Relaxed structures from a DFT study of Mn on Si's site in SiGe (F-43m)

They can include metastable forms and reference structures, such as a clean host or a free molecule. Learned potentials proposed many of the starting structures, and made any amorphous part.

A periodic cell (Ge108MnSi107, charge -1, net moment 4 μB), relaxed in HSE06:
216
Lattice="-0.0001 0 -16.6403 16.6402 0 0.0001 0 -16.6402 0" pbc="T T T"
Ge 2.845 -2.752 -16.568
Ge 13.866 -2.771 -16.637
Ge 5.545 -0.004 -16.638
Ge 16.565 -0.024 -16.569
Si 1.361 -15.276 -15.252
Si 6.934 -15.255 -15.258
Si 12.477 -15.253 -15.251
Si 4.147 -12.5 -15.266
Si 9.706 -12.476 -15.254
Si 15.255 -12.49 -15.257
Si 1.386 -9.707 -15.259
Si 6.926 -9.711 -15.256
Si 12.486 -9.704 -15.256
Si 4.157 -6.925 -15.256
Si 9.706 -6.939 -15.254
Si 15.265 -6.915 -15.266
Si 6.936 -4.162 -15.25
Si 12.478 -4.16 -15.257
Si 1.412 -4.141 -15.25
Si 9.706 -1.387 -15.254
Si 4.212 -1.4 -15.202
Si 15.201 -1.377 -15.202
Ge 0.006 -13.867 -13.86
Ge 5.543 -13.871 -13.87
Ge 11.091 -13.863 -13.868
Ge 2.771 -11.101 -13.875
Ge 8.316 -11.092 -13.868
Ge 13.871 -11.097 -13.872
Ge 0 -8.314 -13.875
Ge 5.542 -8.319 -13.872
Ge 11.096 -8.323 -13.868
Ge 8.321 -5.552 -13.868
Ge 2.766 -5.549 -13.858
Ge 13.869 -5.544 -13.87
Ge 11.09 -2.776 -13.866
Ge 16.636 -2.771 -13.868
Ge 2.776 -0.004 -13.869
Ge 8.321 0.001 -13.866
Ge 5.586 -2.773 -13.828
Ge 13.826 -0.001 -13.828
Si 4.156 -15.255 -12.48
Si 9.706 -15.251 -12.481
Si 15.249 -15.253 -12.478
Si 1.384 -12.475 -12.476
Si 6.93 -12.481 -12.484
Si 12.481 -12.479 -12.483
Si 4.157 -9.711 -12.488
Si 9.706 -9.707 -12.482
Si 15.255 -9.704 -12.488
Si 1.388 -6.94 -12.475
Si 6.931 -6.936 -12.483
Si 12.483 -6.934 -12.484
Si 4.163 -4.162 -12.478
Si 9.706 -4.164 -12.481
Si 15.256 -4.16 -12.48
Si 1.386 -1.387 -12.481
Si 6.957 -1.385 -12.456
Si 12.455 -1.39 -12.457
Ge 11.082 -16.638 -11.083
Ge 2.773 -13.864 -11.093
Ge 8.317 -13.866 -11.096
Ge 13.867 -13.863 -11.093
Ge -0.001 -11.088 -11.094
Ge 5.545 -11.092 -11.097
Ge 11.093 -11.094 -11.095
Ge 2.773 -8.327 -11.094
Ge 8.319 -8.321 -11.094
Ge 13.867 -8.323 -11.097
Ge -0.002 -5.551 -11.093
Ge 5.546 -5.552 -11.093
Ge 11.095 -5.549 -11.096
Ge 2.773 -2.775 -11.094
Ge 8.331 -2.777 -11.083
Ge 13.865 -2.776 -11.092
Ge -0.001 0 -11.094
Ge 5.547 0.001 -11.092
Si 1.386 -15.252 -9.708
Si 6.932 -15.251 -9.707
Si 12.479 -15.251 -9.708
Si 4.159 -12.476 -9.707
Si 9.706 -12.481 -9.708
Si 15.253 -12.476 -9.708
Si 1.386 -9.707 -9.707
Si 6.932 -9.707 -9.707
Si 12.48 -9.707 -9.707
Si 4.159 -6.939 -9.708
Si 9.706 -6.934 -9.707
Si 15.253 -6.939 -9.707
Si 1.386 -4.163 -9.708
Si 6.933 -4.164 -9.708
Si 12.48 -4.164 -9.707
Si 4.16 -1.387 -9.708
Si 9.706 -1.387 -9.707
Si 15.252 -1.387 -9.707
Ge 8.33 -16.638 -8.332
Ge -0.002 -13.863 -8.323
Ge 5.545 -13.863 -8.322
Ge 11.095 -13.865 -8.319
Ge 2.773 -11.088 -8.321
Ge 8.319 -11.094 -8.32
Ge 13.867 -11.092 -8.318
Ge -0.001 -8.327 -8.321
Ge 5.545 -8.323 -8.318
Ge 11.093 -8.321 -8.32
Ge 2.774 -5.551 -8.322
Ge 13.867 -5.551 -8.322
Ge 8.318 -5.549 -8.319
Ge -0.001 -2.775 -8.321
Ge 5.547 -2.776 -8.323
Ge 11.082 -2.777 -8.332
Ge 2.773 0 -8.321
Ge 13.865 0.001 -8.323
Si 6.957 -1.39 -6.958
Si 12.455 -1.385 -6.958
Si 4.163 -15.253 -6.937
Si 9.706 -15.251 -6.934
Si 15.256 -15.255 -6.936
Si 1.388 -12.475 -6.94
Si 6.931 -12.479 -6.932
Si 12.482 -12.481 -6.931
Si 4.157 -9.704 -6.927
Si 9.706 -9.707 -6.933
Si 15.255 -9.71 -6.927
Si 1.384 -6.939 -6.939
Si 6.93 -6.934 -6.931
Si 12.481 -6.936 -6.932
Si 4.156 -4.16 -6.935
Si 9.706 -4.164 -6.934
Si 15.249 -4.161 -6.937
Si 1.386 -1.387 -6.934
Ge 2.766 -13.866 -5.557
Ge 0.006 -5.548 -5.555
Ge 13.826 -2.773 -5.587
Ge 5.586 -0.001 -5.587
Ge 8.321 -13.863 -5.547
Ge 13.869 -13.87 -5.545
Ge 0 -11.1 -5.54
Ge 5.542 -11.096 -5.543
Ge 11.096 -11.092 -5.547
Ge 2.772 -8.314 -5.54
Ge 8.316 -8.322 -5.547
Ge 13.871 -8.318 -5.543
Ge 11.091 -5.551 -5.547
Ge 5.543 -5.544 -5.545
Ge 2.776 -2.771 -5.547
Ge 8.322 -2.776 -5.549
Ge 11.09 0.001 -5.549
Ge 16.636 -0.003 -5.547
Si 1.411 -15.274 -4.165
Si 6.935 -15.253 -4.164
Si 12.478 -15.255 -4.158
Si 4.157 -12.49 -4.158
Si 9.706 -12.476 -4.161
Si 1.386 -9.707 -4.156
Si 6.926 -9.704 -4.159
Si 12.486 -9.71 -4.159
Si 9.707 -6.939 -4.161
Si 15.255 -6.925 -4.158
Si 6.934 -4.16 -4.157
Si 12.477 -4.161 -4.164
Si 1.361 -4.139 -4.163
Si 4.212 -1.376 -4.213
Si 9.706 -1.387 -4.161
Si 15.2 -1.397 -4.213
Si 15.265 -12.5 -4.149
Si 4.148 -6.915 -4.149
Ge 0.008 -13.904 -2.765
Ge 5.554 -13.866 -2.768
Ge 11.091 -13.863 -2.775
Ge 2.77 -11.101 -2.771
Ge 8.319 -11.088 -2.774
Ge 13.873 -11.1 -2.773
Ge 0.002 -8.314 -2.771
Ge 5.539 -8.314 -2.773
Ge 11.093 -8.327 -2.774
Ge 8.321 -5.551 -2.775
Ge 2.764 -5.511 -2.764
Ge 13.858 -5.548 -2.767
Ge 5.545 -2.771 -2.777
Ge 11.092 -2.775 -2.774
Ge 16.566 -2.75 -2.847
Ge 2.844 -0.023 -2.848
Ge 8.32 0 -2.774
Ge 13.866 -0.003 -2.778
Si 4.162 -15.276 -1.413
Si 9.706 -15.252 -1.387
Si 15.249 -15.274 -1.362
Si 1.386 -12.497 -1.387
Si 6.938 -12.475 -1.389
Si 12.474 -12.475 -1.386
Si 4.155 -9.707 -1.387
Si 9.706 -9.707 -1.387
Si 15.257 -9.707 -1.387
Si 1.386 -6.918 -1.387
Si 6.939 -6.94 -1.386
Si 12.474 -6.94 -1.389
Si 9.706 -4.163 -1.387
Si 4.163 -4.14 -1.361
Si 15.25 -4.139 -1.412
Mn 1.387 -1.387 -1.387
Si 6.933 -1.387 -1.387
Si 12.479 -1.387 -1.387
Ge 2.763 -13.904 -0.01
Ge 8.321 -13.864 0
Ge 13.857 -13.866 -0.007
Ge 0.002 -11.101 -0.004
Ge 5.539 -11.101 -0.002
Ge 11.093 -11.088 0
Ge 2.77 -8.314 -0.003
Ge 8.32 -8.327 0
Ge 13.874 -8.314 -0.002
Ge 11.091 -5.551 0
Ge 0.009 -5.511 -0.01
Ge 5.555 -5.549 -0.007
Ge 8.32 -2.775 -0.001
Ge 11.092 0 -0.001

A periodic cell (Ge108MnSi107, charge +1, net moment 2 μB), relaxed in HSE06:
216
Lattice="-0.0001 0 -16.6403 16.6402 0 0.0001 0 -16.6402 0" pbc="T T T"
Ge 13.881 -13.881 -16.634
Ge 11.163 -11.163 -16.571
Ge 8.251 -8.251 -16.571
Ge 5.533 -5.533 -16.634
Ge 2.771 -2.77 -16.638
Ge 0.003 -0.002 -16.638
Si 1.387 -15.254 -15.253
Si 6.93 -15.257 -15.251
Si 12.479 -15.257 -15.255
Si 4.156 -12.483 -15.251
Si 15.257 -12.479 -15.255
Si 1.387 -9.707 -15.252
Si 4.157 -6.934 -15.255
Si 15.257 -6.93 -15.251
Si 1.387 -4.159 -15.253
Si 6.934 -4.157 -15.255
Si 12.483 -4.156 -15.251
Si 4.159 -1.386 -15.253
Si 9.707 -1.386 -15.252
Si 15.255 -1.386 -15.253
Si 9.695 -12.497 -15.236
Si 6.916 -9.719 -15.237
Si 12.498 -9.694 -15.236
Si 9.719 -6.916 -15.237
Ge 0.001 -13.869 -13.865
Ge 5.546 -13.867 -13.867
Ge 11.1 -13.881 -13.853
Ge 2.771 -11.094 -13.866
Ge 8.32 -11.093 -13.857
Ge 13.881 -11.1 -13.853
Ge 0.002 -8.319 -13.866
Ge 5.533 -8.314 -13.853
Ge 11.093 -8.32 -13.857
Ge 2.772 -5.545 -13.865
Ge 8.314 -5.533 -13.853
Ge 13.867 -5.546 -13.867
Ge 0 -2.773 -13.866
Ge 5.545 -2.772 -13.865
Ge 11.094 -2.771 -13.866
Ge 2.773 0 -13.866
Ge 8.319 -0.002 -13.866
Ge 13.869 -0.001 -13.865
Si 4.16 -15.254 -12.48
Si 9.702 -15.261 -12.473
Si 15.254 -15.253 -12.48
Si 1.387 -12.481 -12.48
Si 6.93 -12.483 -12.477
Si 12.479 -12.479 -12.477
Si 4.153 -9.712 -12.473
Si 9.707 -9.707 -12.474
Si 15.261 -9.701 -12.473
Si 1.387 -6.932 -12.48
Si 6.934 -6.934 -12.477
Si 12.483 -6.93 -12.477
Si 4.16 -4.16 -12.481
Si 9.712 -4.152 -12.473
Si 15.254 -4.159 -12.48
Si 1.387 -1.386 -12.48
Si 6.932 -1.387 -12.48
Si 12.481 -1.386 -12.479
Ge 2.773 -13.868 -11.094
Ge 8.319 -13.868 -11.092
Ge 13.869 -13.869 -11.092
Ge 0.003 -11.096 -11.091
Ge 5.546 -11.094 -11.092
Ge 11.094 -11.094 -11.09
Ge 2.771 -8.317 -11.091
Ge 8.32 -8.319 -11.09
Ge 13.868 -8.319 -11.092
Ge 0 -5.545 -11.094
Ge 5.545 -5.545 -11.093
Ge 11.094 -5.545 -11.092
Ge 2.773 -2.773 -11.093
Ge 8.318 -2.77 -11.091
Ge 13.868 -2.773 -11.094
Ge 0 0 -11.093
Ge 5.545 0 -11.094
Ge 11.096 -0.002 -11.091
Si 1.387 -15.254 -9.707
Si 6.933 -15.254 -9.707
Si 12.481 -15.254 -9.707
Si 4.159 -12.481 -9.707
Si 9.707 -12.482 -9.707
Si 15.255 -12.481 -9.707
Si 1.387 -9.707 -9.707
Si 6.932 -9.707 -9.707
Si 12.482 -9.707 -9.707
Si 4.159 -6.932 -9.707
Si 9.707 -6.932 -9.707
Si 15.255 -6.932 -9.707
Si 1.387 -4.16 -9.707
Si 6.933 -4.159 -9.707
Si 12.481 -4.159 -9.707
Si 4.16 -1.386 -9.707
Si 9.707 -1.386 -9.707
Si 15.254 -1.386 -9.707
Ge 0 -13.868 -8.321
Ge 5.545 -13.868 -8.322
Ge 11.094 -13.868 -8.322
Ge 2.771 -11.096 -8.323
Ge 8.32 -11.094 -8.324
Ge 13.868 -11.094 -8.322
Ge 0.003 -8.317 -8.323
Ge 5.546 -8.319 -8.323
Ge 11.094 -8.319 -8.324
Ge 2.773 -5.545 -8.321
Ge 8.319 -5.545 -8.323
Ge 13.869 -5.545 -8.322
Ge 0 -2.773 -8.321
Ge 5.545 -2.773 -8.321
Ge 11.096 -2.77 -8.323
Ge 2.773 0 -8.321
Ge 8.318 -0.002 -8.323
Ge 13.868 0 -8.321
Si 4.16 -15.253 -6.934
Si 9.712 -15.261 -6.941
Si 15.254 -15.254 -6.934
Si 1.387 -12.481 -6.935
Si 6.934 -12.479 -6.937
Si 12.483 -12.483 -6.938
Si 4.153 -9.701 -6.941
Si 9.707 -9.707 -6.94
Si 15.261 -9.712 -6.941
Si 1.387 -6.932 -6.935
Si 6.93 -6.93 -6.938
Si 12.479 -6.934 -6.937
Si 4.16 -4.159 -6.934
Si 9.702 -4.152 -6.941
Si 15.254 -4.16 -6.934
Si 1.387 -1.386 -6.934
Si 6.933 -1.386 -6.935
Si 12.481 -1.386 -6.935
Ge 8.314 -13.88 -5.561
Ge 5.533 -11.099 -5.561
Ge 11.093 -11.093 -5.557
Ge 8.32 -8.32 -5.557
Ge 13.881 -8.314 -5.561
Ge 11.1 -5.533 -5.561
Ge 2.772 -13.869 -5.549
Ge 13.867 -13.867 -5.547
Ge 0.002 -11.094 -5.548
Ge 2.771 -8.319 -5.548
Ge 0.001 -5.545 -5.549
Ge 5.546 -5.546 -5.548
Ge 2.773 -2.773 -5.548
Ge 8.319 -2.771 -5.548
Ge 13.869 -2.772 -5.549
Ge 0 0 -5.548
Ge 5.545 -0.001 -5.549
Ge 11.094 -0.002 -5.548
Si 1.387 -15.254 -4.161
Si 6.934 -15.257 -4.159
Si 12.483 -15.257 -4.163
Si 4.157 -12.479 -4.16
Si 9.719 -12.497 -4.178
Si 15.257 -12.483 -4.163
Si 1.387 -9.707 -4.162
Si 6.916 -9.694 -4.178
Si 12.498 -9.719 -4.178
Si 4.156 -6.93 -4.164
Si 9.695 -6.916 -4.178
Si 15.257 -6.934 -4.159
Si 1.387 -4.159 -4.161
Si 6.93 -4.156 -4.164
Si 12.479 -4.157 -4.159
Si 4.159 -1.386 -4.161
Si 9.707 -1.386 -4.162
Si 15.255 -1.387 -4.161
Ge 0.002 -13.868 -2.774
Ge 5.533 -13.88 -2.78
Ge 11.093 -13.876 -2.774
Ge 8.251 -11.162 -2.843
Ge 2.77 -11.094 -2.774
Ge 13.877 -11.093 -2.774
Ge 0.003 -8.319 -2.774
Ge 5.537 -8.32 -2.774
Ge 11.163 -8.251 -2.843
Ge 2.771 -5.545 -2.774
Ge 8.32 -5.537 -2.774
Ge 13.881 -5.533 -2.78
Ge 0.003 -2.77 -2.776
Ge 5.546 -2.771 -2.774
Ge 11.094 -2.77 -2.774
Ge 2.771 -0.002 -2.776
Ge 8.32 -0.003 -2.774
Ge 13.868 -0.002 -2.774
Si 4.153 -15.261 -1.382
Si 9.707 -15.26 -1.387
Si 15.261 -15.261 -1.392
Si 1.387 -12.482 -1.387
Si 6.916 -12.497 -1.375
Si 12.498 -12.497 -1.399
Si 4.154 -9.707 -1.387
Mn 9.707 -9.707 -1.387
Si 15.26 -9.707 -1.387
Si 1.387 -6.932 -1.387
Si 6.916 -6.916 -1.399
Si 12.498 -6.916 -1.375
Si 4.153 -4.152 -1.392
Si 9.707 -4.154 -1.387
Si 15.261 -4.152 -1.382
Si 1.387 -1.386 -1.387
Si 6.932 -1.386 -1.387
Si 12.482 -1.386 -1.387
Ge 2.771 -13.868 0
Ge 8.32 -13.876 0
Ge 0.003 -11.094 0
Ge 5.537 -11.093 0
Ge 2.77 -8.319 0
Ge 13.877 -8.32 0
Ge 0.002 -5.545 0
Ge 11.093 -5.537 0
Ge 8.32 -2.77 0
Ge 13.868 -2.771 0
Ge 5.546 -0.002 0
Ge 11.094 -0.003 0

A periodic cell (Ge108MnSi107, net moment 3 μB), relaxed in HSE06:
216
Lattice="-0.0001 0 -16.6403 16.6402 0 0.0001 0 -16.6402 0" pbc="T T T"
Ge 16.619 -16.618 -16.529
Ge 2.796 -2.793 -16.526
Si 6.926 -15.256 -15.259
Si 12.483 -15.257 -15.254
Si 4.157 -12.487 -15.259
Si 9.705 -12.48 -15.256
Si 15.257 -12.483 -15.254
Si 1.387 -9.707 -15.256
Si 6.933 -9.708 -15.256
Si 12.481 -9.705 -15.256
Si 4.157 -6.93 -15.253
Si 9.708 -6.933 -15.256
Si 15.257 -6.926 -15.259
Si 6.931 -4.157 -15.253
Si 12.488 -4.157 -15.259
Si 9.707 -1.387 -15.256
Si 1.387 -15.232 -15.21
Si 1.388 -4.182 -15.21
Si 4.183 -1.388 -15.208
Si 15.233 -1.387 -15.211
Ge 5.545 -13.868 -13.868
Ge 11.094 -13.866 -13.87
Ge 2.774 -11.095 -13.871
Ge 8.321 -11.093 -13.868
Ge 13.866 -11.094 -13.871
Ge 0 -8.318 -13.871
Ge 5.548 -8.32 -13.87
Ge 11.093 -8.321 -13.868
Ge 8.32 -5.548 -13.87
Ge 13.868 -5.545 -13.868
Ge 11.095 -2.774 -13.871
Ge 8.318 0 -13.871
Ge 2.779 -16.636 -13.846
Ge 13.846 -16.638 -13.838
Ge 16.638 -13.845 -13.838
Ge 2.775 -5.569 -13.837
Ge 5.57 -2.775 -13.836
Ge 16.636 -2.778 -13.846
Si 9.705 -15.253 -12.485
Si 15.251 -15.251 -12.472
Si 4.165 -15.248 -12.468
Si 1.391 -12.465 -12.465
Si 6.934 -12.48 -12.483
Si 12.479 -12.479 -12.483
Si 4.161 -9.708 -12.485
Si 9.707 -9.707 -12.481
Si 15.253 -9.705 -12.486
Si 1.383 -6.949 -12.465
Si 6.934 -6.934 -12.483
Si 12.48 -6.934 -12.483
Si 4.163 -4.163 -12.472
Si 9.708 -4.161 -12.485
Si 15.248 -4.165 -12.468
Si 1.387 -1.387 -12.47
Si 6.949 -1.383 -12.464
Si 12.466 -1.391 -12.466
Ge 5.553 -16.638 -11.087
Ge 11.084 -16.637 -11.09
Ge 2.776 -13.86 -11.087
Ge 8.322 -13.865 -11.097
Ge 13.862 -13.862 -11.091
Ge 5.548 -11.092 -11.097
Ge 11.093 -11.093 -11.094
Ge 16.637 -11.084 -11.09
Ge 2.776 -8.33 -11.09
Ge 8.32 -8.32 -11.094
Ge 13.865 -8.322 -11.097
Ge 5.552 -5.552 -11.09
Ge 16.638 -5.553 -11.087
Ge 11.092 -5.548 -11.097
Ge 2.775 -2.775 -11.088
Ge 8.33 -2.776 -11.089
Ge 13.861 -2.776 -11.087
Ge -0.002 0.002 -11.088
Si 6.939 -15.251 -9.705
Si 12.474 -15.251 -9.709
Si 1.387 -15.249 -9.707
Si 4.163 -12.474 -9.705
Si 9.707 -12.48 -9.707
Si 15.251 -12.474 -9.709
Si 1.387 -9.707 -9.707
Si 6.933 -9.707 -9.707
Si 12.48 -9.707 -9.707
Si 4.163 -6.939 -9.708
Si 9.707 -6.933 -9.707
Si 15.251 -6.939 -9.705
Si 1.387 -4.164 -9.707
Si 6.939 -4.163 -9.708
Si 12.474 -4.163 -9.705
Si 4.164 -1.387 -9.707
Si 9.707 -1.387 -9.707
Si 15.25 -1.387 -9.707
Ge 8.329 -16.637 -8.323
Ge 13.86 -16.638 -8.326
Ge 5.551 -13.862 -8.323
Ge 11.092 -13.865 -8.317
Ge 16.638 -13.86 -8.326
Ge 2.776 -11.084 -8.324
Ge 8.32 -11.093 -8.32
Ge 13.865 -11.092 -8.317
Ge 5.548 -8.322 -8.317
Ge 11.093 -8.32 -8.32
Ge 16.637 -8.33 -8.324
Ge 2.775 -5.553 -8.326
Ge 13.862 -5.552 -8.323
Ge 8.321 -5.548 -8.317
Ge 5.553 -2.776 -8.326
Ge 11.084 -2.776 -8.324
Ge 16.638 -2.775 -8.325
Ge 2.775 0.002 -8.325
Si 4.163 -15.251 -6.942
Si 9.708 -15.252 -6.928
Si 15.248 -15.248 -6.946
Si 1.383 -12.465 -6.949
Si 6.934 -12.479 -6.93
Si 12.48 -12.48 -6.931
Si 4.161 -9.705 -6.928
Si 9.707 -9.707 -6.933
Si 15.252 -9.708 -6.928
Si 1.39 -6.949 -6.949
Si 6.933 -6.934 -6.931
Si 12.479 -6.934 -6.931
Si 4.165 -4.165 -6.945
Si 9.705 -4.161 -6.928
Si 15.25 -4.163 -6.942
Si 1.386 -1.387 -6.944
Si 6.948 -1.39 -6.948
Si 12.464 -1.383 -6.949
Ge 5.568 -16.638 -5.575
Ge 16.635 -16.636 -5.568
Ge 2.775 -13.845 -5.576
Ge 16.638 -5.568 -5.576
Ge 2.778 -2.778 -5.567
Ge 13.844 -2.775 -5.577
Ge 8.319 -13.866 -5.543
Ge 13.868 -13.868 -5.546
Ge 0 -11.095 -5.543
Ge 5.548 -11.094 -5.543
Ge 11.093 -11.093 -5.546
Ge 2.773 -8.318 -5.543
Ge 8.32 -8.32 -5.545
Ge 13.866 -8.319 -5.543
Ge 5.545 -5.545 -5.546
Ge 11.094 -5.548 -5.543
Ge 8.318 -2.774 -5.543
Ge 11.095 0 -5.543
Si 6.931 -15.257 -4.16
Si 12.487 -15.256 -4.155
Si 1.386 -15.231 -4.204
Si 4.157 -12.483 -4.16
Si 9.708 -12.48 -4.158
Si 15.256 -12.487 -4.155
Si 1.387 -9.707 -4.158
Si 6.933 -9.705 -4.158
Si 12.48 -9.708 -4.158
Si 4.157 -6.926 -4.154
Si 9.705 -6.933 -4.158
Si 15.257 -6.93 -4.16
Si 1.385 -4.182 -4.203
Si 6.926 -4.157 -4.154
Si 12.483 -4.157 -4.161
Si 4.181 -1.387 -4.203
Si 9.707 -1.387 -4.158
Si 15.23 -1.387 -4.205
Ge 2.794 -16.617 -2.885
Ge 16.617 -2.793 -2.887
Ge 0.008 -13.879 -2.772
Ge 5.539 -13.874 -2.772
Ge 11.096 -13.869 -2.773
Ge 2.772 -11.095 -2.772
Ge 8.319 -11.094 -2.773
Ge 13.869 -11.096 -2.773
Ge 0.001 -8.318 -2.772
Ge 5.545 -8.317 -2.772
Ge 11.094 -8.319 -2.773
Ge 2.765 -5.533 -2.772
Ge 8.317 -5.545 -2.772
Ge 13.874 -5.539 -2.772
Ge 5.533 -2.766 -2.771
Ge 11.095 -2.772 -2.772
Ge 8.318 -0.001 -2.772
Ge 13.879 -0.008 -2.773
Si 4.136 -15.278 -1.398
Si 9.707 -15.254 -1.387
Si 15.278 -15.278 -1.375
Si 1.387 -12.485 -1.387
Si 6.93 -12.483 -1.387
Si 12.483 -12.483 -1.386
Si 4.159 -9.707 -1.387
Si 9.707 -9.707 -1.387
Si 15.254 -9.707 -1.387
Si 1.387 -6.928 -1.387
Si 6.931 -6.931 -1.386
Si 12.483 -6.931 -1.387
Si 9.707 -4.159 -1.387
Si 4.135 -4.135 -1.373
Si 15.278 -4.135 -1.4
Mn 1.387 -1.389 -1.387
Si 6.929 -1.387 -1.386
Si 12.485 -1.387 -1.387
Ge 2.766 -13.879 -0.001
Ge 8.318 -13.869 -0.001
Ge 13.875 -13.875 -0.002
Ge 0.001 -11.095 -0.001
Ge 5.545 -11.096 -0.001
Ge 11.095 -11.094 0
Ge 2.773 -8.318 -0.001
Ge 8.32 -8.319 0
Ge 13.869 -8.317 -0.001
Ge 0.008 -5.533 -0.001
Ge 5.539 -5.539 -0.001
Ge 11.096 -5.545 -0.001
Ge 8.318 -2.772 -0.001
Ge 13.88 -2.766 -0.002
Ge 5.534 -0.008 -0.001
Ge 11.095 -0.001 -0.001
